Relaxed structures: P6/mmm FeSn(0001) on P-3m1 SrMg2Sb2(0001)

3 cells of FeSn(0001) on 4 of SrMg2Sb2(0001), with [01-10] along [11-20]; the film is strained by +2.9% and +2.9% in the plane and −3.2% along its normal. The learned potential PET-MAD placed the film on the substrate, for up to three pairs of terminations. DFT then relaxed up to 6 Å on each side of the interface, with the rest of the substrate held and the rest of the film rigid, and the same atoms of each slab alone.

The interface (27 Fe, 24 Mg, 24 Sb, 27 Sn and 12 Sr atoms), relaxed in r2SCAN+rVV10:
114
Lattice="9.4272 0 0 -4.7136 8.1642 0 0 0 48" pbc="T T F"
Mg 2.353 1.365 7.086
Mg 7.067 1.365 7.086
Mg -0.004 5.447 7.086
Mg 4.71 5.447 7.086
Sb -0.002 2.724 7.641
Sb 4.712 2.724 7.641
Sb -2.359 6.806 7.641
Sb 2.355 6.806 7.641
Sr 0.002 0.002 9.748
Sr 4.716 0.002 9.748
Sr -2.354 4.084 9.748
Sr 2.359 4.084 9.748
Sb 2.357 1.361 11.739
Sb 7.07 1.361 11.739
Sb 0 5.443 11.739
Sb 4.714 5.443 11.739
Mg 0 2.721 12.635
Mg 4.714 2.721 12.635
Mg -2.357 6.803 12.635
Mg 2.357 6.803 12.635
Mg 2.357 1.361 14.639
Mg 7.07 1.361 14.639
Mg 0 5.443 14.639
Mg 4.714 5.443 14.639
Sb 0 2.721 15.535
Sb 4.714 2.721 15.535
Sb -2.357 6.803 15.535
Sb 2.357 6.803 15.535
Sr 0 0 17.549
Sr 4.714 0 17.549
Sr -2.357 4.082 17.549
Sr 2.357 4.082 17.549
Sb 2.357 1.361 19.563
Sb 7.07 1.361 19.563
Sb 0 5.443 19.563
Sb 4.714 5.443 19.563
Mg 0 2.721 20.459
Mg 4.714 2.721 20.459
Mg -2.357 6.803 20.459
Mg 2.357 6.803 20.459
Mg 2.357 1.361 22.463
Mg 7.07 1.361 22.463
Mg 0 5.443 22.463
Mg 4.714 5.443 22.463
Sb 0 2.721 23.36
Sb 4.714 2.721 23.36
Sb -2.357 6.803 23.36
Sb 2.357 6.803 23.36
Sr -4.712 8.163 25.343
Sr -0.012 8.15 25.349
Sr -2.342 4.08 25.352
Sr 2.351 4.097 25.35
Sb 7.041 1.339 27.357
Sb 2.371 1.395 27.366
Sb 4.746 5.428 27.371
Sb -0.002 5.435 27.619
Mg 0.02 2.658 27.909
Mg -2.406 6.822 27.916
Mg 2.395 6.837 27.912
Mg 4.721 2.723 27.964
Fe 7.841 0.018 30.132
Fe 0.795 1.34 30.137
Fe 5.55 1.327 30.136
Fe 3.076 2.68 30.128
Fe 0.728 4.112 30.135
Fe 5.475 4.128 30.148
Fe -1.528 5.456 30.138
Fe 0.776 6.761 30.134
Fe 5.478 6.774 30.124
Sn 3.169 0.008 30.389
Sn 7.815 2.738 30.356
Sn 3.127 5.404 30.384
Sn 1.551 2.711 32.365
Sn 4.701 2.713 32.374
Sn -0.006 5.435 32.371
Sn 6.277 5.444 32.368
Sn 1.574 8.157 32.367
Sn 4.706 8.156 32.365
Fe 0.778 1.355 34.584
Fe 5.492 1.355 34.584
Fe 3.135 2.716 34.584
Sn 7.849 2.716 34.584
Fe 0.779 4.076 34.584
Fe 5.492 4.076 34.584
Fe -1.578 5.437 34.584
Sn 3.135 5.437 34.584
Fe 0.778 6.798 34.584
Fe 5.492 6.798 34.584
Sn -1.578 8.158 34.584
Fe 3.135 8.158 34.584
Sn 1.564 2.716 36.753
Sn 4.707 2.716 36.753
Sn -0.007 5.437 36.753
Sn 6.278 5.437 36.753
Sn 1.564 8.158 36.753
Sn 4.707 8.158 36.753
Fe 0.778 1.355 38.922
Fe 5.492 1.355 38.922
Fe 3.135 2.716 38.922
Sn 7.849 2.716 38.922
Fe 0.779 4.076 38.922
Fe 5.492 4.076 38.922
Fe -1.578 5.437 38.922
Sn 3.135 5.437 38.922
Fe 0.778 6.798 38.922
Fe 5.492 6.798 38.922
Sn -1.578 8.158 38.922
Fe 3.135 8.158 38.922
Sn 1.564 2.716 41.091
Sn 4.707 2.716 41.091
Sn -0.007 5.437 41.091
Sn 6.278 5.437 41.091
Sn 1.564 8.158 41.091
Sn 4.707 8.158 41.091

The strained slab of P6/mmm FeSn(0001) alone (27 Fe and 27 Sn atoms), relaxed in r2SCAN+rVV10:
54
Lattice="9.4272 0 0 -4.7136 8.1642 0 0 0 24" pbc="T T F"
Sn 7.854 2.717 6.152
Sn 3.141 5.438 6.152
Sn -1.573 8.16 6.152
Fe 0.782 1.354 6.489
Fe 5.497 1.358 6.496
Fe 3.144 2.717 6.497
Fe 0.783 4.079 6.496
Fe 5.496 4.075 6.489
Fe -1.57 5.438 6.497
Fe 0.782 6.796 6.489
Fe 5.497 6.801 6.496
Fe 3.144 8.16 6.497
Sn 1.572 2.717 8.696
Sn 4.707 2.712 8.699
Sn -0.006 5.433 8.699
Sn 6.286 5.438 8.696
Sn 1.572 8.159 8.696
Sn 4.707 8.154 8.699
Fe 0.783 1.351 10.915
Fe 5.496 1.351 10.915
Fe 3.14 2.712 10.915
Sn 7.853 2.712 10.915
Fe 0.783 4.073 10.915
Fe 5.496 4.073 10.915
Fe -1.574 5.434 10.915
Sn 3.14 5.434 10.915
Fe 0.783 6.794 10.915
Fe 5.496 6.794 10.915
Sn -1.574 8.155 10.915
Fe 3.14 8.155 10.915
Sn 1.568 2.712 13.084
Sn 4.711 2.712 13.084
Sn -0.003 5.434 13.084
Sn 6.282 5.434 13.084
Sn 1.568 8.155 13.084
Sn 4.711 8.155 13.084
Fe 0.783 1.351 15.253
Fe 5.496 1.351 15.253
Fe 3.14 2.712 15.253
Sn 7.853 2.712 15.253
Fe 0.783 4.073 15.253
Fe 5.496 4.073 15.253
Fe -1.574 5.434 15.253
Sn 3.14 5.434 15.253
Fe 0.783 6.794 15.253
Fe 5.496 6.794 15.253
Sn -1.574 8.155 15.253
Fe 3.14 8.155 15.253
Sn 1.568 2.712 17.422
Sn 4.711 2.712 17.422
Sn -0.003 5.434 17.422
Sn 6.282 5.434 17.422
Sn 1.568 8.155 17.422
Sn 4.711 8.155 17.422

The interface (27 Fe, 24 Mg, 24 Sb, 27 Sn and 12 Sr atoms), relaxed in r2SCAN+rVV10:
114
Lattice="9.4272 0 0 -4.7136 8.1642 0 0 0 48" pbc="T T F"
Mg 2.353 1.365 6.716
Mg 7.067 1.365 6.716
Mg -0.004 5.447 6.716
Mg 4.71 5.447 6.716
Sb -0.002 2.724 7.271
Sb 4.712 2.724 7.271
Sb -2.359 6.806 7.271
Sb 2.355 6.806 7.271
Sr 0.002 0.002 9.378
Sr 4.716 0.002 9.378
Sr -2.354 4.084 9.378
Sr 2.359 4.084 9.378
Sb 2.357 1.361 11.369
Sb 7.07 1.361 11.369
Sb 0 5.443 11.369
Sb 4.714 5.443 11.369
Mg 0 2.721 12.266
Mg 4.714 2.721 12.266
Mg -2.357 6.803 12.266
Mg 2.357 6.803 12.266
Mg 2.357 1.361 14.269
Mg 7.07 1.361 14.269
Mg 0 5.443 14.269
Mg 4.714 5.443 14.269
Sb 0 2.721 15.166
Sb 4.714 2.721 15.166
Sb -2.357 6.803 15.166
Sb 2.357 6.803 15.166
Sr 0 0 17.18
Sr 4.714 0 17.18
Sr -2.357 4.082 17.18
Sr 2.357 4.082 17.18
Sb 2.357 1.361 19.193
Sb 7.07 1.361 19.193
Sb 0 5.443 19.193
Sb 4.714 5.443 19.193
Mg 0 2.721 20.09
Mg 4.714 2.721 20.09
Mg -2.357 6.803 20.09
Mg 2.357 6.803 20.09
Mg 2.357 1.361 22.094
Mg 7.07 1.361 22.094
Mg 0 5.443 22.094
Mg 4.714 5.443 22.094
Sb 0 2.721 22.99
Sb 4.714 2.721 22.99
Sb -2.357 6.803 22.99
Sb 2.357 6.803 22.99
Sr 0.025 0.031 24.989
Sr 2.359 4.08 24.954
Sr 7.035 4.085 24.988
Sr 0.019 8.128 24.99
Sb 2.458 1.354 26.901
Sb -0.04 5.363 26.913
Sb 4.665 5.521 26.89
Sb 7.078 1.372 27.371
Mg -2.362 6.796 27.648
Mg 2.285 6.643 27.847
Mg 0.2 2.729 27.851
Mg 4.606 2.884 27.86
Sn 7.087 1.349 30.336
Sn 0.808 1.379 30.407
Sn 2.389 4.079 30.374
Sn 5.509 4.072 30.407
Sn 0.829 6.775 30.411
Sn -2.332 6.796 30.456
Fe 1.58 0.016 32.625
Fe -0.772 1.35 32.614
Fe 1.604 2.72 32.647
Fe 6.316 2.704 32.613
Sn -0.751 4.073 32.649
Fe 3.949 4.077 32.65
Fe -3.122 5.425 32.626
Fe -0.738 6.795 32.627
Sn 3.952 6.785 32.65
Fe 1.592 8.157 32.621
Sn 3.943 1.362 32.656
Fe 1.598 5.43 32.651
Sn 7.097 1.351 34.838
Sn 0.811 1.355 34.854
Sn 2.382 4.075 34.86
Sn 5.532 4.081 34.854
Sn -2.335 6.798 34.85
Sn 0.81 6.8 34.862
Fe -0.761 1.352 37.06
Sn 3.952 1.352 37.06
Fe 1.596 2.713 37.06
Fe 6.309 2.713 37.06
Sn -0.761 4.073 37.06
Fe 3.952 4.073 37.06
Fe -3.118 5.434 37.06
Fe 1.596 5.434 37.06
Fe -0.761 6.795 37.06
Sn 3.952 6.795 37.06
Fe -3.118 8.155 37.06
Fe 1.596 8.155 37.06
Sn 0.81 1.352 39.228
Sn 7.095 1.352 39.228
Sn 2.381 4.073 39.228
Sn 5.524 4.073 39.228
Sn -2.332 6.795 39.228
Sn 0.81 6.795 39.228
Fe -0.761 1.352 41.397
Sn 3.952 1.352 41.397
Fe 1.596 2.713 41.397
Fe 6.309 2.713 41.397
Sn -0.761 4.073 41.397
Fe 3.952 4.073 41.397
Fe -3.118 5.434 41.397
Fe 1.596 5.434 41.397
Fe -0.761 6.795 41.397
Sn 3.952 6.795 41.397
Fe -3.118 8.155 41.397
Fe 1.596 8.155 41.397

The strained slab of P6/mmm FeSn(0001) alone (27 Fe and 27 Sn atoms), relaxed in r2SCAN+rVV10:
54
Lattice="9.4272 0 0 -4.7136 8.1642 0 0 0 24" pbc="T T F"
Sn 0.817 1.362 6.407
Sn 7.094 1.351 6.404
Sn 2.382 4.072 6.406
Sn 5.529 4.083 6.402
Sn -2.332 6.795 6.406
Sn 0.816 6.806 6.407
Fe -0.759 1.356 8.683
Sn 3.955 1.357 8.69
Fe 1.599 2.717 8.689
Fe 6.312 2.718 8.682
Sn -0.758 4.078 8.69
Fe 3.957 4.078 8.683
Fe -3.115 5.438 8.688
Fe 1.599 5.438 8.684
Fe -0.759 6.799 8.684
Sn 3.955 6.8 8.691
Fe -3.115 8.16 8.684
Fe 1.599 8.161 8.689
Sn 0.811 1.356 10.893
Sn 7.096 1.359 10.893
Sn 2.386 4.078 10.893
Sn 5.526 4.076 10.892
Sn -2.33 6.799 10.894
Sn 0.812 6.799 10.893
Fe -0.759 1.357 13.084
Sn 3.954 1.357 13.084
Fe 1.598 2.717 13.084
Fe 6.311 2.717 13.084
Sn -0.759 4.078 13.084
Fe 3.954 4.078 13.084
Fe -3.116 5.439 13.084
Fe 1.598 5.439 13.084
Fe -0.759 6.799 13.084
Sn 3.954 6.799 13.084
Fe -3.116 8.16 13.084
Fe 1.598 8.16 13.084
Sn 0.812 1.357 15.253
Sn 7.097 1.357 15.253
Sn 2.383 4.078 15.253
Sn 5.526 4.078 15.253
Sn -2.33 6.799 15.253
Sn 0.812 6.799 15.253
Fe -0.759 1.357 17.422
Sn 3.954 1.357 17.422
Fe 1.598 2.717 17.422
Fe 6.311 2.717 17.422
Sn -0.759 4.078 17.422
Fe 3.954 4.078 17.422
Fe -3.116 5.439 17.422
Fe 1.598 5.439 17.422
Fe -0.759 6.799 17.422
Sn 3.954 6.799 17.422
Fe -3.116 8.16 17.422
Fe 1.598 8.16 17.422

The interface (27 Fe, 24 Mg, 24 Sb, 27 Sn and 12 Sr atoms), relaxed in r2SCAN+rVV10:
114
Lattice="9.4272 0 0 -4.7136 8.1642 0 0 0 50.4" pbc="T T F"
Mg 2.353 1.365 7.198
Mg 7.067 1.365 7.198
Mg -0.004 5.447 7.198
Mg 4.71 5.447 7.198
Sb -0.002 2.724 7.753
Sb 4.712 2.724 7.753
Sb -2.359 6.806 7.753
Sb 2.355 6.806 7.753
Sr 0.002 0.002 9.859
Sr 4.716 0.002 9.859
Sr -2.354 4.084 9.859
Sr 2.359 4.084 9.859
Sb 2.357 1.361 11.85
Sb 7.07 1.361 11.85
Sb 0 5.443 11.85
Sb 4.714 5.443 11.85
Mg 0 2.721 12.747
Mg 4.714 2.721 12.747
Mg -2.357 6.803 12.747
Mg 2.357 6.803 12.747
Mg 2.357 1.361 14.75
Mg 7.07 1.361 14.75
Mg 0 5.443 14.75
Mg 4.714 5.443 14.75
Sb 0 2.721 15.647
Sb 4.714 2.721 15.647
Sb -2.357 6.803 15.647
Sb 2.357 6.803 15.647
Sr 0 0 17.661
Sr 4.714 0 17.661
Sr -2.357 4.082 17.661
Sr 2.357 4.082 17.661
Sb 2.357 1.361 19.674
Sb 7.07 1.361 19.674
Sb 0 5.443 19.674
Sb 4.714 5.443 19.674
Mg 0 2.721 20.571
Mg 4.714 2.721 20.571
Mg -2.357 6.803 20.571
Mg 2.357 6.803 20.571
Mg 2.357 1.361 22.575
Mg 7.07 1.361 22.575
Mg 0 5.443 22.575
Mg 4.714 5.443 22.575
Sb 0 2.721 23.471
Sb 4.714 2.721 23.471
Sb -2.357 6.803 23.471
Sb 2.357 6.803 23.471
Sr 4.716 8.158 25.409
Sr 2.251 4.105 25.495
Sr -2.284 4.157 25.505
Sr 0.045 8.036 25.506
Sb 2.384 1.301 27.261
Sb 7.115 1.364 27.306
Sb 4.666 5.464 27.3
Sb -0.012 5.441 27.844
Mg 4.729 2.722 28.009
Mg -1.253 3.053 29.287
Mg 2.677 5.362 29.307
Mg -1.364 7.754 29.317
Sn 6.29 5.372 29.591
Sn 1.622 8.128 29.604
Sn 1.657 2.527 29.659
Sn 0.03 5.353 31.484
Sn 4.742 2.625 31.563
Sn 4.747 8.07 31.613
Fe -0.009 2.621 31.711
Fe 2.413 4.02 31.717
Fe 7.11 3.96 31.696
Fe -2.329 6.732 31.716
Fe 2.407 6.701 31.704
Fe 0.011 8.079 31.713
Fe 2.429 1.181 31.778
Fe 7.141 1.318 31.761
Fe 4.689 5.35 31.751
Sn 1.603 2.622 33.927
Sn 3.162 5.347 33.948
Sn 6.324 5.334 33.93
Sn 1.601 8.052 33.93
Sn -1.524 2.64 33.954
Sn -1.52 8.039 33.955
Fe 2.397 1.252 36.159
Fe 7.111 1.252 36.159
Fe 0.041 2.613 36.159
Sn 4.754 2.613 36.159
Fe 2.397 3.974 36.159
Fe 7.111 3.974 36.159
Sn 0.041 5.334 36.159
Fe 4.754 5.334 36.159
Fe -2.316 6.695 36.159
Fe 2.398 6.695 36.159
Fe 0.041 8.056 36.159
Sn 4.754 8.056 36.159
Sn 1.612 2.613 38.328
Sn 7.897 2.613 38.328
Sn 3.183 5.334 38.328
Sn 6.325 5.334 38.328
Sn -1.53 8.056 38.328
Sn 1.612 8.056 38.328
Fe 2.397 1.252 40.496
Fe 7.111 1.252 40.496
Fe 0.041 2.613 40.496
Sn 4.754 2.613 40.496
Fe 2.397 3.974 40.496
Fe 7.111 3.974 40.496
Sn 0.041 5.334 40.496
Fe 4.754 5.334 40.496
Fe -2.316 6.695 40.496
Fe 2.398 6.695 40.496
Fe 0.041 8.056 40.496
Sn 4.754 8.056 40.496
Sn 7.897 2.613 42.665
Sn 3.183 5.334 42.665
Sn -1.53 8.056 42.665

The strained slab of P6/mmm FeSn(0001) alone (27 Fe and 27 Sn atoms), relaxed in r2SCAN+rVV10:
54
Lattice="9.4272 0 0 -4.7136 8.1642 0 0 0 26.88" pbc="T T F"
Sn 0.892 1.615 6.842
Sn 5.605 4.337 6.842
Sn 0.892 7.058 6.842
Sn 4.033 1.612 8.718
Sn -0.681 4.334 8.718
Sn 4.032 7.055 8.718
Fe 6.388 0.249 9.021
Fe 1.672 0.259 9.018
Fe -0.673 1.613 9.018
Fe 1.674 2.97 9.021
Fe 6.386 2.98 9.018
Fe 4.04 4.334 9.018
Fe -3.04 5.691 9.021
Fe 1.672 5.701 9.018
Fe -0.673 7.056 9.018
Sn 0.891 1.614 11.22
Sn 7.177 1.617 11.208
Sn 2.464 4.338 11.208
Sn 5.605 4.335 11.22
Sn -2.25 7.06 11.208
Sn 0.891 7.057 11.22
Fe 1.68 0.259 13.44
Fe 6.394 0.259 13.44
Fe -0.677 1.62 13.44
Sn 4.037 1.62 13.44
Fe 1.68 2.981 13.44
Fe 6.394 2.981 13.44
Sn -0.677 4.342 13.44
Fe 4.037 4.342 13.44
Fe -3.033 5.702 13.44
Fe 1.68 5.702 13.44
Fe -0.677 7.063 13.44
Sn 4.037 7.063 13.44
Sn 0.895 1.62 15.609
Sn 7.179 1.62 15.609
Sn 2.466 4.342 15.609
Sn 5.608 4.342 15.609
Sn -2.248 7.063 15.609
Sn 0.895 7.063 15.609
Fe 1.68 0.259 17.778
Fe 6.394 0.259 17.778
Fe -0.677 1.62 17.778
Sn 4.037 1.62 17.778
Fe 1.68 2.981 17.778
Fe 6.394 2.981 17.778
Sn -0.677 4.342 17.778
Fe 4.037 4.342 17.778
Fe -3.033 5.702 17.778
Fe 1.68 5.702 17.778
Fe -0.677 7.063 17.778
Sn 4.037 7.063 17.778
Sn 7.179 1.62 19.947
Sn 2.466 4.342 19.947
Sn -2.248 7.063 19.947
